Relaxed structures from a DFT study of interstitial H in a stack of amorphous HfO2 between Ru(0001) electrodes

They can include metastable forms and reference structures, such as a clean host or a free molecule. Learned potentials proposed many of the starting structures, and made any amorphous part.

A periodic cell (HHf43O86Ru75), relaxed in r2SCAN:
205
Lattice="9.7515 0 0 0.3751 9.7442 0 0.8912 0.2495 27.3937" pbc="T T T"
Ru 9.451 0.312 0.031
Ru 2.302 0.955 0.034
Ru 7.559 2.274 0.025
Ru 5.747 4.159 0.007
Ru 8.294 4.79 0.049
Ru 9.064 7.386 0.016
Ru 0.395 2.82 0.106
Ru 3.82 0.479 2.034
Ru 6.428 1.144 2.016
Ru 4.559 3.092 2.024
Ru 2.692 5.061 1.982
Ru 5.306 5.718 1.996
Ru 7.922 6.327 2.028
Ru 0.825 6.973 2.013
Ru 3.446 7.634 1.997
Ru 6.068 8.284 1.979
Ru 1.582 9.582 2.045
Ru 9.061 1.783 2.111
Ru 1.937 2.433 2.136
Ru 7.198 3.716 2.124
Ru 9.826 4.4 2.104
Ru 8.678 8.927 2.054
Ru 9.509 0.322 4.198
Ru 2.332 0.904 4.211
Ru 4.954 1.578 4.181
Ru 7.567 2.183 4.208
Ru 0.43 2.874 4.218
Ru 3.064 3.563 4.175
Ru 5.678 4.208 4.16
Ru 8.316 4.834 4.202
Ru 1.234 5.496 4.196
Ru 3.819 6.123 4.179
Ru 6.442 6.789 4.182
Ru 9.105 7.322 4.168
Ru 1.934 8.073 4.205
Ru 4.575 8.709 4.188
Ru 7.078 9.395 4.152
H 8.662 8.911 4.729
Ru 1.949 2.437 6.312
Ru 4.569 3.103 6.277
Ru 7.168 3.722 6.298
Ru 9.82 4.395 6.339
Ru 2.697 5.052 6.338
Ru 7.95 6.311 6.345
Ru 3.442 7.64 6.336
Ru 3.813 0.469 6.356
Ru 6.436 1.135 6.369
Ru 9.071 1.779 6.374
Ru 5.325 5.696 6.359
Ru 0.814 6.99 6.384
Ru 6.04 8.29 6.373
Ru 1.555 9.591 6.372
Ru 8.671 8.945 6.478
Ru 3.123 3.535 8.305
Ru 4.943 1.657 8.372
Ru 7.498 2.255 8.389
Ru 0.53 2.863 8.374
Ru 5.678 4.163 8.365
Ru 8.318 4.733 8.367
Ru 6.495 6.787 8.434
Ru 9.049 7.361 8.431
Ru 1.954 8.105 8.394
Ru 4.516 8.727 8.446
Ru 9.431 0.216 8.524
Ru 2.316 0.947 8.453
Ru 1.203 5.472 8.465
Ru 3.822 6.105 8.502
Ru 7.084 9.442 8.466
O 1.618 2.102 10.152
O 8.751 3.508 10.27
O 7.64 7.078 10.326
O 6.472 0.272 10.543
O 1.25 5.285 10.622
O 9.209 0.188 10.819
O 3.704 5.895 10.775
Hf 2.123 7.277 10.945
Hf 8.898 5.498 10.995
Hf 2.761 3.768 11.128
Hf 5.671 6.28 11.11
Hf 4.499 0.215 11.209
Hf 9.672 2.068 11.294
Hf 8.121 8.732 11.547
O 4.088 2.165 11.582
O 6.989 4.897 11.635
O 9.912 7.357 11.663
O 3.015 9.019 11.693
O 5.835 8.152 11.864
O 1.223 3.228 12.31
O 3.518 4.244 12.925
O 9.193 4.92 12.968
O 2.251 6.998 13.135
O 7.977 7.088 13.145
O 5.354 6.057 13.191
O 4.486 0.318 13.339
O 9.159 1.792 13.338
O 7.622 9.515 13.396
Hf 4.373 2.47 13.735
O 6.241 3.091 13.715
Hf 7.22 4.79 13.733
Hf 10.031 6.669 13.766
Hf 2.836 9.292 13.783
O 2.253 1.562 13.902
Hf 6.208 7.949 13.943
Hf 3.579 5.857 14.311
Hf 0.832 2.964 14.352
O 10.449 8.773 14.384
O 1.485 5.015 14.59
O 4.255 7.939 14.616
Hf 8.401 0.612 14.832
O 6.762 6.185 15.194
O 8.622 3.92 15.259
O 4.239 4.229 15.294
O 4.375 1.621 15.693
O 9.56 6.63 15.804
O 6.447 8.687 15.882
O 2.684 9.477 15.877
O 9.879 1.58 15.977
O 7.296 1.559 16.212
O 2.595 6.771 16.168
O 1.935 3.141 16.268
Hf 1.129 8.35 16.539
O 8.862 8.95 16.486
Hf 4.66 9.483 16.473
Hf 1.34 5.133 16.674
Hf 7.609 7.09 16.761
Hf 4.034 3.176 16.969
Hf 7.962 3.385 17.054
O 5.946 3.591 17.696
O 5.341 6.532 17.669
Hf 1.001 1.946 17.833
O 3.086 4.803 17.84
O 9.933 3.951 17.941
O 7.863 5.377 17.856
Hf 7.462 0.296 17.954
O 5.499 0.683 17.981
O 1.016 6.691 18.079
O 3.882 8.79 18.156
O 1.077 9.632 18.177
O 3.021 1.818 18.264
Hf 3.359 6.825 18.366
O 8.517 1.976 18.486
O 7.492 8.124 18.519
Hf 6.027 5.216 18.985
Hf 4.338 0.792 19.655
Hf 9.61 5.518 19.707
O 4.318 6.055 20.04
O 2.446 7.58 20.041
O 8.639 9.763 20.069
O 7.358 6.153 20.226
Hf 1.038 9.018 20.209
O 1.566 4.831 20.303
O 10.421 1.589 20.401
O 8.478 3.953 20.371
O 5.554 8.765 20.408
O 9.526 7.44 20.454
O 6.163 1.458 20.622
O 5.641 4.079 20.649
Hf 7.477 8.119 20.701
Hf 8.351 2.006 20.81
O 3.212 9.739 20.787
O 3.618 2.476 20.874
Hf 3.24 4.562 21.291
Hf 4.032 7.784 21.379
Hf 7.043 5.035 21.974
Hf 2.022 1.453 22.061
Hf 5.339 2.431 22.222
O 5.912 6.861 22.174
O 1.245 9.295 22.217
O 2.968 6.244 22.418
O 7.324 3.036 22.456
O 8.899 5.672 22.476
O 8.89 1.291 22.746
O 2.031 3.453 22.696
O 7.723 8.599 22.742
O 4.779 4.253 22.922
O 3.987 1.161 22.991
O 4.087 8.345 23.361
Hf 9.447 9.117 23.574
O 1.725 1.286 24.149
O 6.962 5.343 24.09
O 10.386 7.403 24.067
Hf 6.19 7.471 24.122
Hf 2.657 6.904 24.294
Hf 8.002 2.231 24.367
O 5.997 2.362 24.428
Hf 9.138 5.794 24.42
O 9.37 3.684 24.47
Hf 3.548 0.243 24.74
Hf 1.654 3.258 24.709
Hf 5.343 4.296 24.941
O 4.605 6.304 25.036
O 1.609 5.337 25.062
O 8.481 0.428 25.188
O 7.948 7.375 25.177
O 5.69 9.1 25.245
O 3.566 3.486 25.298
O 2.617 8.597 25.382
Ru 5.848 1.865 27.342
Ru 1.998 5.662 27.308
Ru 4.7 6.347 27.275
Ru 7.419 7.02 27.272
Ru 5.489 9.003 27.32
Ru 8.143 9.676 27.319
Ru 3.873 3.724 27.376
Ru 2.814 8.367 27.384

A periodic cell (HHf43O86Ru75), relaxed in r2SCAN:
205
Lattice="9.7515 0 0 0.3751 9.7442 0 0.8912 0.2495 27.3937" pbc="T T T"
Ru 9.456 0.317 0.028
Ru 2.295 0.956 0.033
Ru 7.562 2.275 0.029
Ru 5.749 4.156 0.003
Ru 8.301 4.79 0.049
Ru 9.067 7.388 0.007
Ru 0.397 2.82 0.107
Ru 3.82 0.49 2.027
Ru 6.435 1.145 2.015
Ru 4.563 3.087 2.021
Ru 2.695 5.066 1.981
Ru 5.3 5.709 1.985
Ru 7.941 6.333 2.026
Ru 0.814 6.978 2.021
Ru 3.447 7.63 1.986
Ru 6.077 8.29 1.988
Ru 8.692 8.927 2.042
Ru 9.067 1.776 2.118
Ru 1.937 2.436 2.137
Ru 7.202 3.724 2.119
Ru 9.829 4.397 2.109
Ru 1.578 9.585 2.05
Ru 6.466 6.68 4.149
Ru 9.437 0.253 4.224
Ru 2.338 0.925 4.209
Ru 4.956 1.555 4.179
Ru 7.562 2.204 4.209
Ru 0.438 2.869 4.216
Ru 3.064 3.565 4.176
Ru 5.669 4.203 4.159
Ru 8.342 4.843 4.202
Ru 1.218 5.49 4.199
Ru 3.827 6.135 4.175
Ru 9.067 7.435 4.201
Ru 1.95 8.057 4.207
Ru 4.476 8.746 4.154
Ru 7.259 9.43 4.162
H 6.06 8.273 4.707
Ru 1.951 2.439 6.308
Ru 4.573 3.098 6.277
Ru 7.17 3.729 6.303
Ru 9.819 4.394 6.332
Ru 2.7 5.055 6.342
Ru 7.951 6.313 6.343
Ru 3.443 7.637 6.347
Ru 3.807 0.472 6.36
Ru 6.447 1.138 6.37
Ru 9.066 1.779 6.366
Ru 5.32 5.689 6.367
Ru 0.811 6.995 6.371
Ru 8.676 8.94 6.397
Ru 1.555 9.589 6.362
Ru 6.046 8.295 6.456
Ru 3.124 3.533 8.306
Ru 4.946 1.654 8.372
Ru 7.505 2.259 8.388
Ru 0.526 2.861 8.368
Ru 5.675 4.161 8.37
Ru 8.319 4.738 8.368
Ru 9.048 7.378 8.414
Ru 1.949 8.106 8.389
Ru 9.421 0.213 8.503
Ru 2.313 0.945 8.452
Ru 1.203 5.475 8.457
Ru 3.821 6.105 8.508
Ru 6.504 6.774 8.452
Ru 4.503 8.735 8.467
Ru 7.109 9.448 8.47
O 1.621 2.108 10.144
O 8.751 3.507 10.266
O 7.65 7.083 10.329
O 6.482 0.278 10.549
O 1.251 5.288 10.616
O 9.212 0.186 10.806
O 3.703 5.896 10.781
Hf 2.126 7.282 10.944
Hf 8.901 5.5 10.991
Hf 2.763 3.772 11.129
Hf 5.671 6.283 11.112
Hf 4.508 0.218 11.214
Hf 9.675 2.065 11.287
O 4.09 2.168 11.581
O 6.992 4.902 11.637
Hf 8.126 8.734 11.55
O 9.916 7.358 11.665
O 3.022 9.019 11.694
O 5.843 8.155 11.867
O 1.223 3.228 12.306
O 3.517 4.245 12.928
O 9.195 4.921 12.966
O 2.254 7.001 13.137
O 5.354 6.059 13.194
O 7.981 7.09 13.15
O 4.488 0.321 13.34
O 9.161 1.79 13.333
O 7.623 9.516 13.4
Hf 4.374 2.472 13.736
O 6.242 3.093 13.714
Hf 7.222 4.792 13.733
Hf 10.033 6.669 13.766
Hf 2.838 9.293 13.783
O 2.253 1.563 13.901
Hf 6.211 7.949 13.946
Hf 0.832 2.965 14.348
Hf 3.581 5.858 14.313
O 10.45 8.774 14.384
O 1.485 5.016 14.59
O 4.257 7.942 14.619
Hf 8.404 0.613 14.832
O 6.763 6.184 15.195
O 8.623 3.919 15.257
O 4.239 4.229 15.295
O 4.375 1.621 15.693
O 9.561 6.63 15.804
O 6.448 8.686 15.885
O 2.683 9.479 15.877
O 9.88 1.581 15.976
O 7.296 1.558 16.211
O 2.596 6.771 16.169
O 1.935 3.14 16.266
Hf 1.13 8.35 16.539
O 8.863 8.95 16.485
Hf 4.659 9.482 16.472
Hf 1.339 5.132 16.673
Hf 7.612 7.09 16.761
Hf 4.033 3.175 16.97
Hf 7.962 3.384 17.053
O 5.945 3.59 17.696
O 5.338 6.53 17.67
Hf 1.001 1.946 17.832
O 3.084 4.802 17.84
O 9.932 3.95 17.94
O 7.863 5.376 17.857
Hf 7.46 0.296 17.953
O 5.497 0.683 17.981
O 1.014 6.69 18.079
O 3.881 8.789 18.156
O 1.076 9.632 18.177
O 3.02 1.818 18.264
Hf 3.358 6.823 18.366
O 8.515 1.975 18.485
O 7.492 8.123 18.519
Hf 6.026 5.215 18.985
Hf 4.336 0.79 19.654
Hf 9.608 5.517 19.706
O 4.315 6.052 20.04
O 2.445 7.578 20.041
O 8.637 9.762 20.068
O 7.357 6.152 20.226
Hf 1.036 9.017 20.208
O 1.563 4.829 20.303
O 10.419 1.588 20.401
O 8.476 3.952 20.371
O 5.551 8.762 20.407
O 9.524 7.439 20.453
O 6.16 1.455 20.622
O 5.639 4.077 20.649
Hf 7.475 8.118 20.699
Hf 8.35 2.005 20.81
O 3.21 9.737 20.787
O 3.615 2.474 20.874
Hf 3.238 4.56 21.291
Hf 4.03 7.781 21.379
Hf 7.042 5.033 21.973
Hf 2.02 1.451 22.062
Hf 5.337 2.429 22.221
O 5.909 6.858 22.174
O 1.242 9.292 22.216
O 2.964 6.241 22.419
O 7.322 3.034 22.455
O 8.897 5.671 22.476
O 8.888 1.29 22.746
O 2.028 3.451 22.697
O 7.72 8.597 22.741
O 4.774 4.249 22.922
O 3.984 1.159 22.991
O 4.083 8.343 23.361
Hf 9.444 9.114 23.572
O 1.723 1.283 24.149
O 6.959 5.339 24.089
O 10.384 7.402 24.07
Hf 6.189 7.469 24.121
Hf 2.654 6.902 24.294
Hf 7.999 2.228 24.367
O 5.994 2.359 24.427
Hf 9.135 5.792 24.421
O 9.367 3.681 24.47
Hf 3.547 0.24 24.74
Hf 1.651 3.255 24.709
Hf 5.339 4.293 24.938
O 4.604 6.301 25.033
O 1.606 5.334 25.063
O 8.476 0.425 25.186
O 7.945 7.372 25.176
O 5.689 9.097 25.242
O 3.563 3.481 25.301
O 2.618 8.593 25.385
Ru 5.858 1.864 27.338
Ru 2.001 5.665 27.313
Ru 4.702 6.35 27.269
Ru 7.419 7.018 27.276
Ru 5.495 9.005 27.321
Ru 8.143 9.679 27.316
Ru 3.877 3.726 27.377
Ru 2.813 8.366 27.388

A periodic cell (HHf43O86Ru75), relaxed in r2SCAN:
205
Lattice="9.7515 0 0 0.3751 9.7442 0 0.8912 0.2495 27.3937" pbc="T T T"
Ru 9.452 0.317 0.021
Ru 2.3 0.954 0.038
Ru 7.553 2.272 0.031
Ru 5.741 4.161 0.007
Ru 8.292 4.791 0.044
Ru 9.058 7.385 0.002
Ru 0.391 2.819 0.105
Ru 3.814 0.48 2.042
Ru 6.425 1.135 2.022
Ru 4.555 3.09 2.027
Ru 2.685 5.062 1.978
Ru 5.296 5.717 1.994
Ru 7.913 6.326 2.021
Ru 0.824 6.974 2.003
Ru 3.446 7.637 1.994
Ru 6.071 8.29 1.989
Ru 8.672 8.944 2.032
Ru 9.06 1.778 2.115
Ru 1.931 2.434 2.138
Ru 7.192 3.719 2.12
Ru 9.82 4.397 2.102
Ru 1.567 9.584 2.053
Ru 9.068 7.424 4.086
Ru 9.429 0.264 4.211
Ru 2.319 0.906 4.21
Ru 4.946 1.564 4.179
Ru 7.556 2.192 4.207
Ru 0.429 2.875 4.216
Ru 3.058 3.569 4.174
Ru 5.675 4.212 4.158
Ru 8.319 4.834 4.188
Ru 1.217 5.489 4.185
Ru 3.811 6.126 4.175
Ru 6.424 6.781 4.171
Ru 1.945 8.071 4.194
Ru 4.576 8.718 4.188
Ru 7.175 9.373 4.181
H 9.051 7.449 5.803
Ru 3.805 0.47 6.348
Ru 1.945 2.438 6.307
Ru 4.563 3.102 6.276
Ru 7.165 3.722 6.295
Ru 9.811 4.402 6.339
Ru 2.683 5.048 6.336
Ru 3.443 7.646 6.337
Ru 6.423 1.132 6.356
Ru 9.068 1.783 6.364
Ru 5.309 5.7 6.358
Ru 7.894 6.257 6.367
Ru 0.879 6.976 6.41
Ru 6.048 8.293 6.366
Ru 8.651 9.018 6.437
Ru 1.543 9.588 6.362
Ru 3.116 3.539 8.303
Ru 4.938 1.658 8.366
Ru 7.488 2.253 8.382
Ru 0.524 2.868 8.37
Ru 5.667 4.162 8.364
Ru 8.304 4.725 8.379
Ru 6.481 6.787 8.439
Ru 9.03 7.374 8.43
Ru 1.962 8.121 8.405
Ru 4.519 8.73 8.445
Ru 9.419 0.23 8.52
Ru 2.311 0.949 8.451
Ru 1.206 5.47 8.478
Ru 3.815 6.107 8.505
Ru 7.085 9.454 8.464
O 1.622 2.106 10.149
O 8.753 3.51 10.277
O 7.658 7.094 10.311
O 6.475 0.274 10.54
O 1.252 5.286 10.63
O 9.209 0.192 10.809
O 3.705 5.892 10.779
Hf 2.125 7.277 10.95
Hf 8.902 5.505 10.99
Hf 2.766 3.768 11.131
Hf 5.668 6.286 11.105
Hf 4.501 0.215 11.205
Hf 9.677 2.069 11.293
Hf 8.126 8.737 11.547
O 4.09 2.164 11.582
O 6.992 4.91 11.63
O 9.916 7.362 11.667
O 3.018 9.018 11.694
O 5.844 8.154 11.861
O 1.228 3.227 12.312
O 3.521 4.243 12.928
O 9.194 4.923 12.965
O 2.255 6.998 13.138
O 7.979 7.091 13.146
O 5.354 6.061 13.189
O 4.491 0.316 13.336
O 9.164 1.789 13.337
O 7.624 9.519 13.397
Hf 4.378 2.468 13.735
O 6.244 3.094 13.709
Hf 7.222 4.794 13.729
Hf 10.033 6.668 13.766
Hf 2.839 9.292 13.783
O 2.257 1.561 13.903
Hf 6.21 7.951 13.942
Hf 3.583 5.856 14.313
Hf 0.835 2.962 14.352
O 10.451 8.773 14.385
O 1.487 5.014 14.59
O 4.258 7.94 14.619
Hf 8.405 0.61 14.832
O 6.764 6.184 15.192
O 8.623 3.919 15.256
O 4.243 4.228 15.295
O 4.379 1.619 15.692
O 9.562 6.629 15.804
O 6.449 8.686 15.882
O 2.685 9.477 15.878
O 9.881 1.581 15.978
O 7.298 1.557 16.212
O 2.598 6.769 16.169
O 1.938 3.139 16.267
Hf 1.131 8.349 16.539
O 8.865 8.949 16.486
Hf 4.662 9.481 16.473
Hf 1.343 5.131 16.673
Hf 7.611 7.089 16.76
Hf 4.036 3.174 16.969
Hf 7.964 3.383 17.052
O 5.948 3.589 17.696
O 5.343 6.53 17.669
Hf 1.003 1.945 17.833
O 3.088 4.801 17.84
O 9.934 3.949 17.94
O 7.865 5.376 17.856
Hf 7.463 0.295 17.954
O 5.5 0.682 17.981
O 1.017 6.689 18.078
O 3.884 8.788 18.156
O 1.078 9.631 18.177
O 3.023 1.816 18.264
Hf 3.361 6.822 18.366
O 8.518 1.975 18.486
O 7.494 8.123 18.519
Hf 6.029 5.214 18.985
Hf 4.339 0.79 19.654
Hf 9.61 5.518 19.703
O 4.318 6.052 20.04
O 2.448 7.578 20.04
O 8.64 9.762 20.07
O 7.361 6.151 20.225
Hf 1.039 9.016 20.208
O 1.565 4.83 20.302
O 10.422 1.587 20.401
O 8.482 3.953 20.374
O 5.555 8.763 20.408
O 9.527 7.439 20.453
O 6.164 1.456 20.622
O 5.645 4.078 20.651
Hf 7.478 8.117 20.7
Hf 8.352 2.005 20.81
O 3.213 9.737 20.787
O 3.618 2.475 20.873
Hf 3.238 4.561 21.291
Hf 4.034 7.782 21.378
Hf 7.048 5.034 21.974
Hf 2.022 1.451 22.062
Hf 5.339 2.432 22.22
O 5.913 6.858 22.172
O 1.245 9.291 22.217
O 2.965 6.245 22.418
O 7.325 3.035 22.456
O 8.9 5.676 22.48
O 8.893 1.292 22.747
O 2.028 3.451 22.695
O 7.723 8.596 22.742
O 4.773 4.251 22.922
O 3.987 1.161 22.989
O 4.09 8.345 23.36
Hf 9.446 9.117 23.571
O 1.726 1.284 24.149
O 6.959 5.339 24.089
O 10.382 7.407 24.082
Hf 6.186 7.469 24.121
Hf 2.655 6.906 24.292
Hf 8 2.231 24.368
O 5.994 2.361 24.425
Hf 9.135 5.793 24.426
O 9.369 3.683 24.468
Hf 3.553 0.246 24.741
Hf 1.651 3.256 24.708
Hf 5.338 4.294 24.939
O 4.602 6.302 25.033
O 1.613 5.336 25.061
O 8.472 0.425 25.186
O 7.94 7.37 25.182
O 5.691 9.098 25.246
O 3.564 3.477 25.299
O 2.625 8.598 25.382
Ru 5.845 1.865 27.346
Ru 1.995 5.659 27.305
Ru 4.695 6.348 27.273
Ru 7.409 7.017 27.273
Ru 5.487 9.006 27.324
Ru 8.138 9.683 27.308
Ru 3.871 3.723 27.376
Ru 2.81 8.37 27.384
